Relaxed surfaces of HfSc4SiAs4O20 (Imma)

Miller indices refer to the conventional cell with roughly a = 33.5 Å, b = 6.7 Å, c = 6.1 Å. A slab's termination, or an adsorbate's site, needn't be the most stable one. Unless it was free, the lattice is the bulk crystal's, which may come from another functional.

A (100) slab (8 As, 2 Hf, 40 O, 8 Sc and 2 Si atoms), relaxed in r2SCAN with the first 32 atoms held:
60
Lattice="6.0837 0 0 0 6.6907 0 0 0 30.9133" pbc="T T F"
O 1.865 0.451 12.08
Si 0.766 1.673 12.08
Hf 3.852 1.673 12.08
O 1.865 2.895 12.08
O 4.219 3.796 12.08
Hf 2.232 5.018 12.08
Si 5.317 5.018 12.08
O 4.219 6.24 12.08
O 5.748 1.673 13.289
O 0.336 5.018 13.289
O 3.401 1.673 14.153
O 2.682 5.018 14.153
O 1.173 0.415 15.396
As 2.28 1.673 15.419
Sc 5.348 1.673 15.36
O 1.173 2.93 15.396
O 4.91 3.76 15.396
Sc 0.736 5.018 15.36
As 3.803 5.018 15.419
O 4.91 6.276 15.396
O 3.403 1.673 16.659
O 2.681 5.018 16.659
O 5.735 1.673 17.502
O 0.349 5.018 17.502
O 1.879 0.42 18.771
As 0.756 1.673 18.766
Sc 3.801 1.673 18.775
O 1.879 2.925 18.771
O 4.205 3.765 18.771
Sc 2.282 5.018 18.775
As 5.328 5.018 18.766
O 4.205 6.271 18.771
O 3.527 1.673 7.511
O 2.556 5.018 7.511
As 2.311 1.673 8.636
As 3.773 5.018 8.636
O 1.136 0.443 8.653
O 1.136 2.902 8.653
O 4.948 3.789 8.653
O 4.948 6.247 8.653
Sc 5.29 1.673 8.869
Sc 0.794 5.018 8.869
O 3.348 1.673 10.019
O 2.736 5.018 10.019
O 5.737 1.673 10.874
O 0.347 5.018 10.874
O 5.712 1.673 20.02
O 0.372 5.018 20.02
O 3.34 1.673 20.874
O 2.743 5.018 20.874
Sc 5.252 1.673 22.065
Sc 0.832 5.018 22.065
O 1.129 0.445 22.248
As 2.31 1.673 22.246
O 1.129 2.901 22.248
O 4.954 3.79 22.248
As 3.773 5.018 22.246
O 4.954 6.246 22.248
O 3.52 1.673 23.389
O 2.564 5.018 23.389

A (100) slab (8 As, 2 Hf, 40 O, 8 Sc and 2 Si atoms), relaxed in r2SCAN:
60
Lattice="6.0837 0 0 0 6.6907 0 0 0 30.8944" pbc="T T F"
O 3.519 1.673 7.515
O 2.565 5.018 7.515
O 1.127 0.445 8.647
O 1.127 2.901 8.647
O 4.957 3.79 8.647
O 4.957 6.246 8.647
As 2.307 1.673 8.656
As 3.776 5.018 8.656
Sc 5.248 1.673 8.833
Sc 0.836 5.018 8.833
O 3.326 1.673 10.033
O 2.758 5.018 10.033
O 5.706 1.673 10.877
O 0.378 5.018 10.877
O 1.858 0.412 12.133
As 0.757 1.673 12.114
O 1.858 2.934 12.133
O 4.226 3.757 12.133
As 5.326 5.018 12.114
O 4.226 6.279 12.133
Sc 3.76 1.673 12.155
Sc 2.324 5.018 12.155
O 5.72 1.673 13.376
O 0.364 5.018 13.376
O 3.373 1.673 14.236
O 2.711 5.018 14.236
O 1.176 0.45 15.447
Si 2.274 1.673 15.447
Hf 5.269 1.673 15.447
O 1.176 2.895 15.447
O 4.908 3.796 15.447
Hf 0.814 5.018 15.447
Si 3.81 5.018 15.447
O 4.908 6.24 15.447
O 3.373 1.673 16.658
O 2.711 5.018 16.658
O 5.72 1.673 17.519
O 0.364 5.018 17.519
Sc 3.76 1.673 18.74
Sc 2.324 5.018 18.74
O 1.858 0.412 18.762
As 0.757 1.673 18.78
O 1.858 2.934 18.762
O 4.226 3.757 18.762
As 5.326 5.018 18.78
O 4.226 6.279 18.762
O 5.706 1.673 20.017
O 0.378 5.018 20.017
O 3.326 1.673 20.861
O 2.758 5.018 20.861
Sc 5.248 1.673 22.062
Sc 0.836 5.018 22.062
O 1.127 0.445 22.247
As 2.307 1.673 22.239
O 1.127 2.901 22.247
O 4.957 3.79 22.247
As 3.776 5.018 22.239
O 4.957 6.246 22.247
O 3.519 1.673 23.38
O 2.565 5.018 23.38

A (110) slab (16 As, 4 Hf, 80 O, 16 Sc and 4 Si atoms), relaxed in r2SCAN with the first 60 atoms held:
120
Lattice="6.0837 0 0 3.0419 17.0862 0 0 0 29.9232" pbc="T T F"
O 6.445 5.473 11.767
O 4.205 11.097 11.921
Sc 2.306 4.199 12.021
As 5.322 4.257 12.009
O 7.257 14.571 12.079
O 6.443 3.016 12.257
O 2.706 2.168 12.426
O 4.92 7.79 12.581
Hf 0.81 0.982 12.663
Si 3.808 0.982 12.663
O 7.962 11.261 12.745
O 5.748 16.883 12.9
O 3.401 16.035 13.069
O 4.215 4.481 13.247
As 8.364 14.794 13.317
Sc 5.348 14.852 13.305
O 7.247 7.954 13.405
O 3.403 13.578 13.56
O 5.735 12.752 13.725
O 4.907 1.222 13.861
Sc 3.801 11.503 13.974
As 6.839 11.512 13.972
O 1.869 4.643 14.061
O 5.726 10.275 14.219
O 3.399 9.431 14.388
O 7.257 15.063 14.546
As 2.286 8.195 14.635
Sc 5.324 8.203 14.633
O 1.177 1.398 14.745
O 3.391 6.954 14.882
O 5.723 6.128 15.047
O 7.962 11.752 15.202
Sc 3.778 4.854 15.301
As 6.845 4.912 15.29
O 4.91 15.226 15.36
O 5.724 3.671 15.538
O 3.378 2.823 15.707
Si 2.276 1.637 15.944
Hf 5.274 1.637 15.944
O 7.247 8.445 15.862
O 4.205 11.916 16.025
O 3.378 0.452 16.18
O 8.766 16.69 16.35
O 1.869 5.135 16.528
As 3.803 15.449 16.598
Sc 6.82 15.507 16.586
O 4.92 8.609 16.686
O 2.681 14.233 16.84
O 6.433 13.407 17.005
O 1.177 1.877 17.142
O 4.215 5.298 17.342
Sc 2.282 12.158 17.255
As 5.328 12.167 17.253
O 6.441 10.93 17.5
O 2.684 10.086 17.668
O 4.91 15.718 17.826
As 3.797 8.85 17.915
Sc 6.843 8.858 17.913
O 4.907 2.053 18.026
O 2.693 7.609 18.163
O 2.053 3.459 7.522
O 1.04 0.018 8.336
O 5.525 4.597 8.25
As 0.759 3.608 8.594
Sc 3.768 3.403 8.823
O 5.033 13.864 8.783
O 5.781 2.267 8.936
O 3.421 1.414 9.074
Si 2.272 0.246 9.351
Hf 5.417 0.294 9.515
O 4.076 10.569 9.467
O 6.469 16.179 9.565
O 8.734 15.282 9.717
O 1.798 3.883 9.945
As 3.839 14.065 9.918
O 5.048 7.286 10.125
O 2.64 12.878 10.129
Sc 6.76 14.16 10.085
O 6.449 12.021 10.352
As 5.274 10.814 10.596
O 1.254 0.527 10.663
O 4.203 3.953 10.79
O 6.462 9.61 10.84
Sc 2.332 10.841 10.752
O 2.657 8.714 11.014
As 3.848 7.515 11.259
O 4.854 14.359 11.262
Sc 6.79 7.57 11.413
O 4.94 0.735 11.488
O 2.695 6.289 11.497
O 6.443 6.801 18.438
Sc 2.364 5.494 18.531
O 4.188 12.415 18.476
O 7.311 15.909 18.648
As 5.278 5.591 18.661
O 6.485 4.388 18.875
Hf 0.724 2.287 19.13
O 2.694 3.493 19.093
O 4.927 9.148 19.134
Si 3.853 2.326 19.318
O 7.873 12.631 19.303
O 2.696 1.166 19.557
O 0.412 0.272 19.738
O 4.104 5.812 19.813
Sc 5.41 16.179 19.816
O 7.312 9.233 19.969
As 8.328 16.164 19.999
O 3.422 14.972 20.247
O 5.099 2.54 20.331
O 5.673 14.112 20.396
Sc 3.686 12.856 20.471
As 6.849 12.916 20.647
O 5.663 11.707 20.91
O 3.308 10.868 21.037
Sc 5.308 9.676 21.107
O 7.137 16.411 21.127
As 2.262 9.52 21.323
O 3.574 8.504 21.648
O 8.039 13.159 21.779
O 7.036 9.631 22.388
